Relaxed structures from a DFT study of Ag at the coincidence interface of Cu(111) with two sheets of graphene

They can include metastable forms and reference structures, such as a clean host or a free molecule. Learned potentials proposed many of the starting structures, and made any amorphous part.

A periodic cell (AgCu107), relaxed in r2SCAN+rVV10:
108
Lattice="10.6787 0 0 0 10.6787 0 0 0 10.6787" pbc="T T T"
Cu 3.558 0 0
Cu 10.676 -0.001 0
Cu 1.778 1.782 0
Cu 5.295 1.822 0
Cu 8.943 1.824 0.001
Cu 0.012 3.572 0
Cu 3.546 3.571 0
Cu 7.117 3.558 -0.001
Cu 1.779 5.339 0
Cu 5.337 5.339 0
Cu 8.9 5.339 0
Cu 0.013 7.106 0
Cu 3.546 7.106 0
Cu 7.118 7.12 0.001
Cu 1.78 8.898 0
Cu 8.943 8.854 0.001
Ag 7.119 10.678 0
Cu 1.779 0 1.781
Cu 5.295 0.002 1.824
Cu 0.01 1.786 1.788
Cu 3.547 1.787 1.787
Cu 7.121 1.823 1.825
Cu 1.779 3.563 1.784
Cu 5.332 3.569 1.787
Cu 8.905 3.572 1.787
Cu 0.004 5.34 1.783
Cu 3.555 5.338 1.783
Cu 7.118 5.339 1.781
Cu 1.78 7.115 1.783
Cu 5.331 7.108 1.786
Cu 8.905 7.108 1.788
Cu 0.012 8.891 1.787
Cu 3.549 8.893 1.787
Cu 7.117 8.855 1.823
Cu 8.942 10.678 1.825
Cu 0.013 -0.001 3.573
Cu 3.546 0 3.572
Cu 7.119 -0.001 3.56
Cu 1.779 1.784 3.564
Cu 5.332 1.787 3.571
Cu 8.906 1.786 3.571
Cu 0.003 3.563 3.563
Cu 3.556 3.562 3.563
Cu 7.119 3.572 3.572
Cu 1.78 5.339 3.562
Cu 5.335 5.339 3.563
Cu 8.902 5.339 3.563
Cu 0.003 7.115 3.563
Cu 3.556 7.115 3.563
Cu 7.118 7.106 3.572
Cu 1.78 8.895 3.564
Cu 5.331 8.892 3.571
Cu 8.905 8.891 3.57
Cu 1.78 0 5.339
Cu 5.337 0 5.34
Cu 8.9 -0.001 5.339
Cu 0.003 1.783 5.339
Cu 3.555 1.783 5.339
Cu 7.118 1.782 5.34
Cu 1.779 3.562 5.339
Cu 5.335 3.564 5.34
Cu 8.902 3.564 5.339
Cu 0.003 5.339 5.339
Cu 3.556 5.339 5.339
Cu 7.119 5.339 5.339
Cu 1.78 7.116 5.339
Cu 5.335 7.115 5.339
Cu 8.902 7.114 5.338
Cu 0.004 8.895 5.339
Cu 3.555 8.895 5.34
Cu 7.119 8.897 5.339
Cu 0.012 -0.001 7.105
Cu 3.546 0 7.107
Cu 1.779 1.784 7.115
Cu 5.331 1.787 7.108
Cu 8.906 1.787 7.107
Cu 0.003 3.563 7.116
Cu 3.555 3.563 7.115
Cu 7.119 3.573 7.107
Cu 1.779 5.339 7.117
Cu 5.335 5.339 7.116
Cu 8.903 5.339 7.115
Cu 0.003 7.115 7.115
Cu 3.555 7.115 7.116
Cu 7.119 7.106 7.107
Cu 1.779 8.895 7.115
Cu 5.332 8.892 7.109
Cu 8.905 8.89 7.107
Cu 7.119 10.678 7.119
Cu 1.778 0 8.897
Cu 5.295 0.001 8.855
Cu 0.01 1.786 8.892
Cu 3.547 1.787 8.891
Cu 7.12 1.823 8.854
Cu 1.779 3.563 8.896
Cu 5.332 3.57 8.892
Cu 8.905 3.571 8.893
Cu 0.004 5.339 8.895
Cu 3.555 5.339 8.896
Cu 7.119 5.34 8.898
Cu 1.78 7.114 8.895
Cu 5.332 7.108 8.893
Cu 8.906 7.108 8.892
Cu 0.01 8.891 8.892
Cu 3.548 8.892 8.891
Cu 7.119 8.853 8.856
Cu 8.942 10.678 8.854
Cu 5.293 8.856 10.677

A periodic cell (AgCu108), relaxed in r2SCAN+rVV10:
109
Lattice="10.6787 0 0 0 10.6787 0 0 0 10.6787" pbc="T T T"
Cu 0.069 7.156 0.07
Cu 3.487 7.156 0.07
Ag 1.779 0.057 1.779
Cu 5.403 0.121 1.779
Cu 8.833 0.119 1.778
Cu 7.118 1.822 1.778
Cu 3.607 1.884 1.778
Cu 10.628 1.882 1.779
Cu 5.435 3.549 1.778
Cu 8.8 3.547 1.778
Cu 1.777 3.62 1.778
Cu 3.82 5.237 1.778
Cu 10.409 5.236 1.776
Cu 7.119 5.382 1.778
Cu 1.773 6.087 1.78
Cu 5.373 7.158 1.778
Cu 8.862 7.159 1.778
Cu 1.783 8.172 1.777
Cu 7.116 8.96 1.779
Cu 3.837 9.055 1.78
Cu 10.403 9.053 1.779
Cu 0.07 7.155 3.487
Cu 3.487 7.155 3.486
Cu 3.622 0.082 3.623
Cu 7.118 0.051 3.586
Cu 10.614 0.08 3.623
Cu 5.366 1.836 3.59
Cu 8.87 1.836 3.59
Cu 1.778 1.884 3.607
Cu 3.597 3.59 3.598
Cu 7.118 3.61 3.593
Cu 10.638 3.592 3.598
Cu 5.373 5.391 3.598
Cu 8.861 5.391 3.599
Cu 7.118 7.168 3.568
Cu 5.376 8.944 3.601
Cu 8.861 8.943 3.599
Cu 1.78 5.238 3.825
Cu 1.778 9.053 3.835
Cu 5.329 7.168 5.329
Cu 8.906 7.168 5.33
Cu 5.365 0.048 5.365
Cu 8.871 0.047 5.365
Cu 1.778 0.12 5.403
Cu 3.59 1.835 5.367
Cu 7.118 1.832 5.36
Cu 10.646 1.836 5.366
Cu 1.778 3.548 5.436
Cu 5.359 3.615 5.359
Cu 8.877 3.615 5.36
Cu 3.599 5.392 5.375
Cu 7.118 5.404 5.358
Cu 10.637 5.392 5.374
Cu 1.778 7.159 5.374
Cu 3.599 8.943 5.375
Cu 7.118 8.934 5.357
Cu 10.636 8.943 5.377
Cu 7.118 0.041 7.118
Cu 3.585 0.051 7.117
Cu 10.651 0.051 7.118
Cu 1.778 1.822 7.118
Cu 5.359 1.832 7.117
Cu 8.877 1.831 7.118
Cu 3.593 3.61 7.118
Cu 7.118 3.619 7.118
Cu 10.642 3.61 7.118
Cu 1.778 5.382 7.118
Cu 5.358 5.404 7.118
Cu 8.878 5.405 7.118
Cu 3.567 7.168 7.118
Cu 7.118 7.169 7.118
Cu 10.668 7.169 7.118
Cu 5.357 8.934 7.117
Cu 8.878 8.934 7.118
Cu 1.778 8.96 7.117
Cu 1.779 0.12 8.832
Cu 1.778 3.548 8.8
Cu 5.364 0.047 8.87
Cu 8.871 0.047 8.871
Cu 3.59 1.835 8.869
Cu 7.118 1.83 8.876
Cu 10.645 1.835 8.869
Cu 5.36 3.615 8.876
Cu 8.876 3.615 8.876
Cu 3.598 5.392 8.861
Cu 7.117 5.404 8.878
Cu 10.637 5.391 8.862
Cu 1.778 7.159 8.862
Cu 5.329 7.168 8.906
Cu 8.906 7.168 8.906
Cu 3.599 8.943 8.86
Cu 7.118 8.934 8.878
Cu 10.635 8.943 8.859
Cu 1.779 5.238 10.412
Cu 1.777 9.053 10.399
Cu 3.622 0.079 10.613
Cu 10.614 0.081 10.613
Cu 5.365 1.835 10.645
Cu 8.869 1.835 10.645
Cu 1.779 1.883 10.628
Cu 3.598 3.59 10.636
Cu 7.117 3.61 10.642
Cu 10.638 3.589 10.637
Cu 5.373 5.392 10.637
Cu 8.861 5.391 10.635
Cu 5.376 8.943 10.636
Cu 8.86 8.944 10.637
Cu 7.117 0.051 10.65
Cu 7.117 7.169 10.668

A periodic cell (AgC52Cu83), relaxed in r2SCAN+rVV10 with the first 38 atoms held:
136
Lattice="7.5521 4.3602 0 -7.5521 4.3602 0 0 0 22.0995" pbc="T T T"
C -0.976 0.972 15.995
C 1.734 1.643 15.992
C 3.09 1.979 15.993
C -0.589 2.314 15.988
C 0.766 2.649 15.987
C -2.912 2.985 15.992
C -1.557 3.321 15.987
C 3.477 3.32 15.992
C -5.236 3.655 15.992
C 4.833 3.656 15.995
C -3.881 3.991 15.993
C 1.154 3.991 15.98
C 2.509 4.326 15.987
C -6.204 4.662 15.993
C -1.17 4.662 15.98
C 0.186 4.997 15.978
C 5.22 4.997 15.995
C -3.493 5.333 15.992
C -2.138 5.668 15.987
C 2.897 5.668 15.988
C 4.252 6.003 15.995
C 0.573 6.339 15.98
C 1.929 6.674 15.987
C -1.75 7.01 15.988
C -0.395 7.345 15.987
C -0.008 8.686 15.992
Cu -1.072 1.363 19.25
Cu 5.219 3.543 19.25
Cu 3.962 5.725 19.25
Cu 1.446 1.365 19.251
Cu -4.851 3.544 19.251
Cu -2.331 3.541 19.253
Cu 0.188 3.544 19.256
Cu 2.705 3.545 19.253
Cu -3.59 5.722 19.251
Cu -1.074 5.722 19.256
Cu 1.443 5.726 19.256
Cu 0.183 7.905 19.253
Cu -2.328 2.092 1.229
Cu 0.19 2.093 1.229
Cu 2.708 2.093 1.229
Cu -6.103 4.273 1.229
Cu -3.587 4.273 1.229
Cu -1.07 4.272 1.23
Cu 1.448 4.272 1.23
Cu 3.966 4.274 1.229
Cu 6.484 4.273 1.228
Cu -2.327 6.453 1.229
Cu 0.19 6.453 1.23
Cu 2.708 6.452 1.23
Cu -1.072 1.364 3.28
Cu 1.448 1.365 3.278
Cu -4.845 3.544 3.281
Cu -2.331 3.544 3.281
Cu 0.187 3.544 3.28
Cu 2.706 3.547 3.28
Cu 5.223 3.547 3.28
Cu -3.587 5.727 3.28
Cu -1.07 5.725 3.279
Cu 1.449 5.724 3.281
Cu 3.965 5.725 3.284
Cu 0.19 7.905 3.28
Cu 0.187 0.638 5.327
Cu -3.589 2.816 5.34
Cu -1.074 2.816 5.332
Cu 1.447 2.819 5.328
Cu 3.964 2.821 5.331
Cu -4.846 4.997 5.328
Cu -2.33 4.997 5.328
Cu 0.189 4.998 5.328
Cu 2.707 4.999 5.34
Cu 5.221 4.999 5.34
Cu -1.071 7.179 5.327
Cu 1.449 7.176 5.332
Cu -2.322 2.096 7.392
Cu 0.198 2.098 7.367
Cu 2.711 2.088 7.368
Cu -6.105 4.276 7.368
Cu -3.584 4.271 7.377
Cu -1.061 4.276 7.368
Cu 1.454 4.276 7.378
Cu 3.969 4.27 7.392
Cu 6.484 4.276 7.375
Cu -2.326 6.448 7.367
Cu 0.188 6.457 7.369
Cu 2.707 6.456 7.394
Cu -1.007 1.367 9.406
Cu 1.451 1.368 9.41
Cu 0.189 3.546 9.41
Cu 2.679 3.494 9.41
Cu 5.26 3.495 9.407
Cu -4.873 3.599 9.412
Cu -2.299 3.599 9.409
Cu -3.583 5.728 9.411
Cu -1.066 5.727 9.41
Cu 1.39 5.725 9.411
Cu 0.195 7.908 9.409
Ag 3.967 5.725 9.675
C 0.356 1.323 12.702
C 1.711 1.658 12.694
C -1.967 1.994 12.727
C -0.612 2.329 12.709
C -4.291 2.666 12.72
C -2.935 3.001 12.722
C 2.099 3 12.698
C 3.454 3.336 12.71
C -5.26 3.671 12.703
C -0.225 3.671 12.697
C 1.13 4.007 12.698
C 6.165 4.006 12.715
C -2.549 4.342 12.703
C 7.521 4.341 12.704
C -1.193 4.677 12.697
C 3.841 4.677 12.727
C -4.873 5.013 12.696
C 5.198 5.013 12.731
C -3.517 5.348 12.697
C 1.517 5.348 12.704
C 2.873 5.684 12.722
C -0.806 6.019 12.693
C 0.549 6.354 12.697
C -3.13 6.69 12.702
C -1.775 7.025 12.703
C 0.937 7.696 12.698
Cu 0.185 0.637 21.282
Cu -3.592 2.816 21.283
Cu -1.074 2.816 21.284
Cu 1.445 2.816 21.284
Cu 3.962 2.816 21.283
Cu -4.85 4.997 21.283
Cu -2.333 4.996 21.284
Cu 0.185 4.997 21.286
Cu 2.703 4.997 21.284
Cu 5.22 4.997 21.281
Cu -1.074 7.177 21.284
Cu 1.443 7.178 21.285

A periodic cell (AgC52Cu83), relaxed in r2SCAN+rVV10 with the first 38 atoms held:
136
Lattice="7.5521 4.3602 0 -7.5521 4.3602 0 0 0 22.0995" pbc="T T T"
C -0.976 0.972 15.995
C 1.734 1.643 15.992
C 3.09 1.979 15.993
C -0.589 2.314 15.988
C 0.766 2.649 15.987
C -2.912 2.985 15.992
C -1.557 3.321 15.987
C 3.477 3.32 15.992
C -5.236 3.655 15.992
C 4.833 3.656 15.995
C -3.881 3.991 15.993
C 1.154 3.991 15.98
C 2.509 4.326 15.987
C -6.204 4.662 15.993
C -1.17 4.662 15.98
C 0.186 4.997 15.978
C 5.22 4.997 15.995
C -3.493 5.333 15.992
C -2.138 5.668 15.987
C 2.897 5.668 15.988
C 4.252 6.003 15.995
C 0.573 6.339 15.98
C 1.929 6.674 15.987
C -1.75 7.01 15.988
C -0.395 7.345 15.987
C -0.008 8.686 15.992
Cu -1.072 1.363 19.25
Cu 5.219 3.543 19.25
Cu 3.962 5.725 19.25
Cu 1.446 1.365 19.251
Cu -4.851 3.544 19.251
Cu -2.331 3.541 19.253
Cu 0.188 3.544 19.256
Cu 2.705 3.545 19.253
Cu -3.59 5.722 19.251
Cu -1.074 5.722 19.256
Cu 1.443 5.726 19.256
Cu 0.183 7.905 19.253
Cu -2.326 2.094 1.228
Cu 0.191 2.095 1.229
Cu 2.708 2.094 1.228
Cu -6.103 4.275 1.229
Cu -3.586 4.273 1.228
Cu -1.068 4.275 1.229
Cu 1.45 4.275 1.229
Cu 3.968 4.274 1.228
Cu 6.485 4.274 1.228
Cu -2.327 6.454 1.229
Cu 0.191 6.456 1.23
Cu 2.709 6.454 1.229
Cu -1.066 1.366 3.28
Cu 1.448 1.367 3.28
Cu -4.846 3.546 3.28
Cu -2.327 3.547 3.278
Cu 0.191 3.55 3.28
Cu 2.708 3.547 3.278
Cu 5.227 3.546 3.28
Cu -3.587 5.726 3.28
Cu -1.068 5.729 3.281
Cu 1.449 5.73 3.281
Cu 3.968 5.726 3.279
Cu 0.19 7.908 3.285
Cu 0.191 0.639 5.34
Cu -3.587 2.82 5.326
Cu -1.067 2.82 5.327
Cu 1.449 2.82 5.328
Cu 3.968 2.82 5.327
Cu -4.847 4.999 5.331
Cu -2.326 5.001 5.327
Cu 0.191 5.005 5.332
Cu 2.707 5.002 5.327
Cu 5.228 4.999 5.33
Cu -1.066 7.182 5.34
Cu 1.447 7.182 5.341
Cu -2.327 2.099 7.365
Cu 0.197 2.095 7.377
Cu 2.719 2.099 7.367
Cu -6.095 4.28 7.394
Cu -3.577 4.28 7.367
Cu -1.062 4.272 7.368
Cu 1.454 4.273 7.368
Cu 3.968 4.28 7.364
Cu 6.487 4.279 7.392
Cu -2.318 6.458 7.376
Cu 0.196 6.455 7.395
Cu 2.71 6.459 7.376
Cu -1.093 1.426 9.406
Cu 1.484 1.425 9.411
Cu -4.78 3.548 9.409
Cu 2.715 3.549 9.408
Cu 5.172 3.548 9.405
Cu -2.324 3.551 9.408
Cu 0.195 3.554 9.411
Cu -3.582 5.728 9.409
Cu -1.093 5.68 9.411
Cu 1.485 5.679 9.411
Cu 3.973 5.728 9.405
Ag 0.196 7.914 9.68
C 0.37 1.297 12.71
C 1.725 1.632 12.699
C -1.954 1.967 12.708
C -0.598 2.303 12.705
C -4.277 2.638 12.704
C -2.922 2.974 12.702
C 2.113 2.974 12.696
C 3.468 3.309 12.703
C -5.245 3.645 12.706
C -0.211 3.644 12.697
C 1.144 3.98 12.697
C 6.178 3.98 12.723
C -2.535 4.315 12.698
C -1.179 4.651 12.699
C 3.855 4.651 12.708
C -4.858 4.986 12.7
C 5.21 4.986 12.717
C -3.503 5.322 12.698
C 1.532 5.321 12.701
C 2.887 5.657 12.704
C -0.793 5.992 12.709
C 0.563 6.327 12.711
C -3.116 6.663 12.705
C -1.761 6.998 12.717
C 0.951 7.669 12.713
C -0.018 8.676 12.719
Cu 0.186 0.638 21.283
Cu -3.591 2.817 21.282
Cu -1.073 2.817 21.283
Cu 1.446 2.817 21.284
Cu 3.962 2.817 21.282
Cu -4.849 4.997 21.283
Cu -2.332 4.996 21.284
Cu 0.186 4.998 21.286
Cu 2.704 4.998 21.283
Cu 5.221 4.997 21.281
Cu -1.074 7.178 21.284
Cu 1.444 7.179 21.284

A periodic cell (AgC52Cu83), relaxed in r2SCAN+rVV10 with the first 38 atoms held:
136
Lattice="7.5521 4.3602 0 -7.5521 4.3602 0 0 0 22.0995" pbc="T T T"
C -0.976 0.972 15.995
C 1.734 1.643 15.992
C 3.09 1.979 15.993
C -0.589 2.314 15.988
C 0.766 2.649 15.987
C -2.912 2.985 15.992
C -1.557 3.321 15.987
C 3.477 3.32 15.992
C -5.236 3.655 15.992
C 4.833 3.656 15.995
C -3.881 3.991 15.993
C 1.154 3.991 15.98
C 2.509 4.326 15.987
C -6.204 4.662 15.993
C -1.17 4.662 15.98
C 0.186 4.997 15.978
C 5.22 4.997 15.995
C -3.493 5.333 15.992
C -2.138 5.668 15.987
C 2.897 5.668 15.988
C 4.252 6.003 15.995
C 0.573 6.339 15.98
C 1.929 6.674 15.987
C -1.75 7.01 15.988
C -0.395 7.345 15.987
C -0.008 8.686 15.992
Cu -1.072 1.363 19.25
Cu 5.219 3.543 19.25
Cu 3.962 5.725 19.25
Cu 1.446 1.365 19.251
Cu -4.851 3.544 19.251
Cu -2.331 3.541 19.253
Cu 0.188 3.544 19.256
Cu 2.705 3.545 19.253
Cu -3.59 5.722 19.251
Cu -1.074 5.722 19.256
Cu 1.443 5.726 19.256
Cu 0.183 7.905 19.253
Cu -2.328 2.093 1.228
Cu 0.19 2.095 1.23
Cu 2.709 2.093 1.229
Cu -6.103 4.275 1.229
Cu -3.586 4.273 1.229
Cu -1.068 4.273 1.231
Cu 1.449 4.273 1.23
Cu 3.966 4.273 1.228
Cu 6.484 4.275 1.228
Cu -2.326 6.453 1.229
Cu 0.19 6.455 1.23
Cu 2.707 6.453 1.229
Cu -1.07 1.368 3.28
Cu 1.448 1.369 3.281
Cu -4.846 3.546 3.278
Cu -2.327 3.545 3.281
Cu 0.189 3.546 3.286
Cu 2.705 3.545 3.281
Cu 5.224 3.546 3.277
Cu -3.585 5.725 3.28
Cu -1.068 5.725 3.281
Cu 1.446 5.726 3.281
Cu 3.963 5.725 3.279
Cu 0.189 7.909 3.28
Cu 0.189 0.644 5.331
Cu -3.587 2.819 5.327
Cu -1.068 2.821 5.34
Cu 1.446 2.821 5.341
Cu 3.964 2.818 5.327
Cu -4.846 5.001 5.327
Cu -2.326 4.997 5.332
Cu 0.188 4.997 5.342
Cu 2.702 4.998 5.332
Cu 5.223 5 5.326
Cu -1.069 7.179 5.327
Cu 1.446 7.179 5.328
Cu -2.322 2.097 7.375
Cu 0.194 2.094 7.394
Cu 2.709 2.097 7.377
Cu -6.101 4.272 7.367
Cu -3.587 4.279 7.368
Cu -1.068 4.277 7.396
Cu 1.454 4.277 7.396
Cu 3.973 4.278 7.365
Cu 6.488 4.271 7.365
Cu -2.328 6.456 7.367
Cu 0.193 6.453 7.377
Cu 2.714 6.458 7.367
Cu -1.098 1.319 9.405
Cu 1.484 1.319 9.411
Cu -4.844 3.549 9.41
Cu -2.387 3.546 9.41
Cu 2.771 3.545 9.409
Cu 5.229 3.549 9.404
Cu -3.58 5.726 9.411
Cu 3.965 5.726 9.405
Cu -1.093 5.783 9.411
Cu 1.479 5.781 9.411
Cu 0.194 7.914 9.409
Ag 0.192 3.549 9.684
C 0.397 1.311 12.714
C 1.752 1.647 12.707
C -1.927 1.982 12.714
C -0.572 2.317 12.718
C -4.25 2.654 12.7
C -2.895 2.989 12.705
C 2.14 2.989 12.71
C 3.495 3.325 12.706
C -5.219 3.66 12.697
C -0.184 3.66 12.711
C 1.173 3.995 12.712
C 6.206 3.995 12.709
C -2.508 4.331 12.702
C -1.153 4.667 12.708
C 3.882 4.666 12.708
C -4.832 5.001 12.699
C 5.238 5.001 12.712
C -3.476 5.337 12.698
C 1.559 5.338 12.706
C 2.915 5.673 12.705
C -0.765 6.008 12.703
C 0.59 6.343 12.702
C -3.089 6.678 12.702
C -1.734 7.014 12.703
C 0.978 7.684 12.7
C 0.009 8.69 12.708
Cu 0.185 0.638 21.283
Cu -3.592 2.817 21.282
Cu -1.074 2.816 21.284
Cu 1.445 2.817 21.285
Cu 3.962 2.816 21.282
Cu -4.849 4.997 21.283
Cu -2.333 4.996 21.284
Cu 0.185 4.997 21.287
Cu 2.703 4.997 21.284
Cu 5.22 4.997 21.281
Cu -1.074 7.178 21.284
Cu 1.443 7.178 21.284

A periodic cell (AgC52Cu83), relaxed in r2SCAN+rVV10 with the first 38 atoms held:
136
Lattice="7.5521 4.3602 0 -7.5521 4.3602 0 0 0 22.0995" pbc="T T T"
C -0.976 0.972 15.995
C 1.734 1.643 15.992
C 3.09 1.979 15.993
C -0.589 2.314 15.988
C 0.766 2.649 15.987
C -2.912 2.985 15.992
C -1.557 3.321 15.987
C 3.477 3.32 15.992
C -5.236 3.655 15.992
C 4.833 3.656 15.995
C -3.881 3.991 15.993
C 1.154 3.991 15.98
C 2.509 4.326 15.987
C -6.204 4.662 15.993
C -1.17 4.662 15.98
C 0.186 4.997 15.978
C 5.22 4.997 15.995
C -3.493 5.333 15.992
C -2.138 5.668 15.987
C 2.897 5.668 15.988
C 4.252 6.003 15.995
C 0.573 6.339 15.98
C 1.929 6.674 15.987
C -1.75 7.01 15.988
C -0.395 7.345 15.987
C -0.008 8.686 15.992
Cu -1.072 1.363 19.25
Cu 5.219 3.543 19.25
Cu 3.962 5.725 19.25
Cu 1.446 1.365 19.251
Cu -4.851 3.544 19.251
Cu -2.331 3.541 19.253
Cu 0.188 3.544 19.256
Cu 2.705 3.545 19.253
Cu -3.59 5.722 19.251
Cu -1.074 5.722 19.256
Cu 1.443 5.726 19.256
Cu 0.183 7.905 19.253
Cu -2.326 2.092 1.229
Cu 0.192 2.093 1.229
Cu 2.709 2.094 1.23
Cu -6.102 4.273 1.23
Cu -3.586 4.272 1.23
Cu -1.069 4.272 1.23
Cu 1.45 4.274 1.23
Cu 3.967 4.274 1.228
Cu 6.485 4.273 1.228
Cu -2.327 6.453 1.229
Cu 0.19 6.453 1.23
Cu 2.708 6.454 1.23
Cu -1.067 1.364 3.279
Cu 1.45 1.365 3.281
Cu -4.845 3.546 3.286
Cu -2.33 3.544 3.281
Cu 0.19 3.546 3.279
Cu 2.708 3.548 3.28
Cu 5.225 3.545 3.278
Cu -3.588 5.725 3.281
Cu -1.071 5.724 3.28
Cu 1.448 5.728 3.282
Cu 3.966 5.728 3.281
Cu 0.191 7.905 3.281
Cu 0.193 0.636 5.332
Cu -3.59 2.82 5.341
Cu -1.07 2.818 5.327
Cu 1.449 2.818 5.328
Cu 3.964 2.818 5.327
Cu -4.846 4.997 5.342
Cu -2.332 4.996 5.332
Cu 0.189 4.999 5.328
Cu 2.706 5.003 5.333
Cu 5.224 4.999 5.326
Cu -1.069 7.177 5.327
Cu 1.449 7.18 5.342
Cu -2.327 2.096 7.375
Cu 0.19 2.096 7.367
Cu 2.712 2.092 7.378
Cu -6.102 4.276 7.395
Cu -3.581 4.276 7.396
Cu -1.061 4.277 7.367
Cu 1.453 4.27 7.369
Cu 3.969 4.27 7.366
Cu 6.484 4.277 7.365
Cu -2.319 6.455 7.367
Cu 0.196 6.455 7.378
Cu 2.71 6.453 7.396
Cu -1.064 1.367 9.405
Cu 1.423 1.422 9.411
Cu -2.267 3.545 9.409
Cu 0.192 3.548 9.409
Cu 2.712 3.548 9.41
Cu 5.229 3.546 9.405
Cu -1.067 5.726 9.41
Cu 1.42 5.675 9.413
Cu 4 5.675 9.408
Cu -3.554 5.779 9.412
Cu 0.134 7.907 9.407
Ag -4.843 3.547 9.685
C -0.026 0.072 12.711
C 0.362 1.413 12.706
C 1.718 1.749 12.704
C -1.961 2.084 12.714
C -0.606 2.42 12.706
C -4.284 2.755 12.717
C -2.928 3.091 12.717
C 2.105 3.091 12.699
C 3.46 3.426 12.703
C -5.254 3.762 12.713
C -0.219 3.761 12.699
C 1.137 4.097 12.697
C 6.171 4.097 12.71
C -2.542 4.432 12.709
C -1.187 4.768 12.701
C 3.848 4.768 12.709
C -4.866 5.104 12.711
C 5.203 5.103 12.713
C -3.51 5.439 12.707
C 1.524 5.439 12.702
C 2.879 5.774 12.713
C -0.8 6.109 12.701
C 0.555 6.444 12.706
C -3.124 6.78 12.703
C -1.768 7.116 12.705
C 0.942 7.786 12.712
Cu 0.186 0.637 21.283
Cu -3.591 2.817 21.283
Cu -1.073 2.816 21.284
Cu 1.445 2.817 21.284
Cu 3.962 2.816 21.283
Cu -4.849 4.997 21.283
Cu -2.333 4.996 21.285
Cu 0.185 4.997 21.286
Cu 2.704 4.997 21.284
Cu 5.221 4.997 21.281
Cu -1.074 7.177 21.284
Cu 1.444 7.178 21.285

A periodic cell (AgC52Cu83), relaxed in r2SCAN+rVV10 with the first 38 atoms held:
136
Lattice="7.5521 4.3602 0 -7.5521 4.3602 0 0 0 22.0995" pbc="T T T"
C -0.976 0.972 15.995
C 1.734 1.643 15.992
C 3.09 1.979 15.993
C -0.589 2.314 15.988
C 0.766 2.649 15.987
C -2.912 2.985 15.992
C -1.557 3.321 15.987
C 3.477 3.32 15.992
C -5.236 3.655 15.992
C 4.833 3.656 15.995
C -3.881 3.991 15.993
C 1.154 3.991 15.98
C 2.509 4.326 15.987
C -6.204 4.662 15.993
C -1.17 4.662 15.98
C 0.186 4.997 15.978
C 5.22 4.997 15.995
C -3.493 5.333 15.992
C -2.138 5.668 15.987
C 2.897 5.668 15.988
C 4.252 6.003 15.995
C 0.573 6.339 15.98
C 1.929 6.674 15.987
C -1.75 7.01 15.988
C -0.395 7.345 15.987
C -0.008 8.686 15.992
Cu -1.072 1.363 19.25
Cu 5.219 3.543 19.25
Cu 3.962 5.725 19.25
Cu 1.446 1.365 19.251
Cu -4.851 3.544 19.251
Cu -2.331 3.541 19.253
Cu 0.188 3.544 19.256
Cu 2.705 3.545 19.253
Cu -3.59 5.722 19.251
Cu -1.074 5.722 19.256
Cu 1.443 5.726 19.256
Cu 0.183 7.905 19.253
Cu -2.327 2.092 1.227
Cu 0.189 2.093 1.228
Cu 2.704 2.095 1.231
Cu -6.104 4.274 1.235
Cu -3.587 4.274 1.228
Cu -1.069 4.273 1.226
Cu 1.45 4.275 1.229
Cu 3.966 4.273 1.234
Cu 6.483 4.27 1.23
Cu -2.329 6.453 1.228
Cu 0.191 6.454 1.229
Cu 2.711 6.456 1.231
Cu -1.07 1.357 3.274
Cu 1.443 1.369 3.288
Cu -4.843 3.55 3.288
Cu -2.329 3.546 3.275
Cu 0.19 3.546 3.276
Cu 2.703 3.55 3.288
Cu 5.223 3.542 3.288
Cu -3.596 5.731 3.275
Cu -1.07 5.727 3.276
Cu 1.456 5.732 3.275
Cu 3.969 5.728 3.287
Cu 0.189 7.902 3.288
Cu 0.188 0.631 5.34
Cu -3.582 2.824 5.347
Cu -1.071 2.789 5.302
Cu 1.441 2.825 5.348
Cu 3.956 2.824 5.34
Cu -4.855 5.006 5.34
Cu -2.356 5.015 5.303
Cu 0.216 5.016 5.303
Cu 2.714 5.006 5.34
Cu 5.223 4.99 5.338
Cu -1.07 7.172 5.348
Cu 1.455 7.185 5.34
Cu -2.353 2.053 7.401
Cu 0.223 2.053 7.404
Cu 2.714 2.095 7.397
Cu -6.1 4.278 7.398
Cu -3.636 4.274 7.404
Ag -1.065 4.277 7.425
Cu 1.505 4.274 7.406
Cu 3.97 4.276 7.395
Cu 6.487 4.28 7.394
Cu -2.348 6.503 7.404
Cu 0.217 6.505 7.406
Cu 2.708 6.456 7.397
Cu -1.067 1.382 9.432
Cu 1.465 1.366 9.447
Cu -4.856 3.542 9.446
Cu 2.724 3.54 9.445
Cu 5.231 3.564 9.442
Cu -3.574 5.724 9.439
Cu 1.443 5.725 9.438
Cu 3.955 5.721 9.44
Cu 0.193 7.928 9.445
Cu -2.366 3.528 9.52
Cu 0.23 3.53 9.525
Cu -1.065 5.774 9.525
C -0.041 0.034 12.708
C 0.346 1.375 12.708
C 1.702 1.711 12.701
C -1.977 2.047 12.713
C -0.622 2.382 12.71
C -4.301 2.718 12.703
C -2.945 3.053 12.706
C 2.089 3.053 12.701
C 3.444 3.389 12.705
C -5.269 3.724 12.699
C -0.234 3.723 12.701
C 1.121 4.059 12.7
C 6.155 4.059 12.712
C -2.558 4.395 12.701
C -1.203 4.73 12.7
C 3.832 4.731 12.709
C -4.882 5.065 12.699
C 5.187 5.066 12.716
C -3.527 5.401 12.7
C 1.508 5.401 12.699
C 2.864 5.737 12.705
C -0.816 6.072 12.698
C 0.54 6.407 12.699
C -3.14 6.743 12.705
C -1.785 7.078 12.706
C 0.927 7.748 12.701
Cu 0.185 0.637 21.284
Cu -3.591 2.817 21.282
Cu -1.074 2.816 21.283
Cu 1.444 2.817 21.284
Cu 3.961 2.817 21.284
Cu -4.851 4.998 21.284
Cu -2.333 4.997 21.283
Cu 0.186 4.997 21.285
Cu 2.704 4.998 21.285
Cu 5.22 4.996 21.283
Cu -1.074 7.177 21.283
Cu 1.444 7.179 21.286
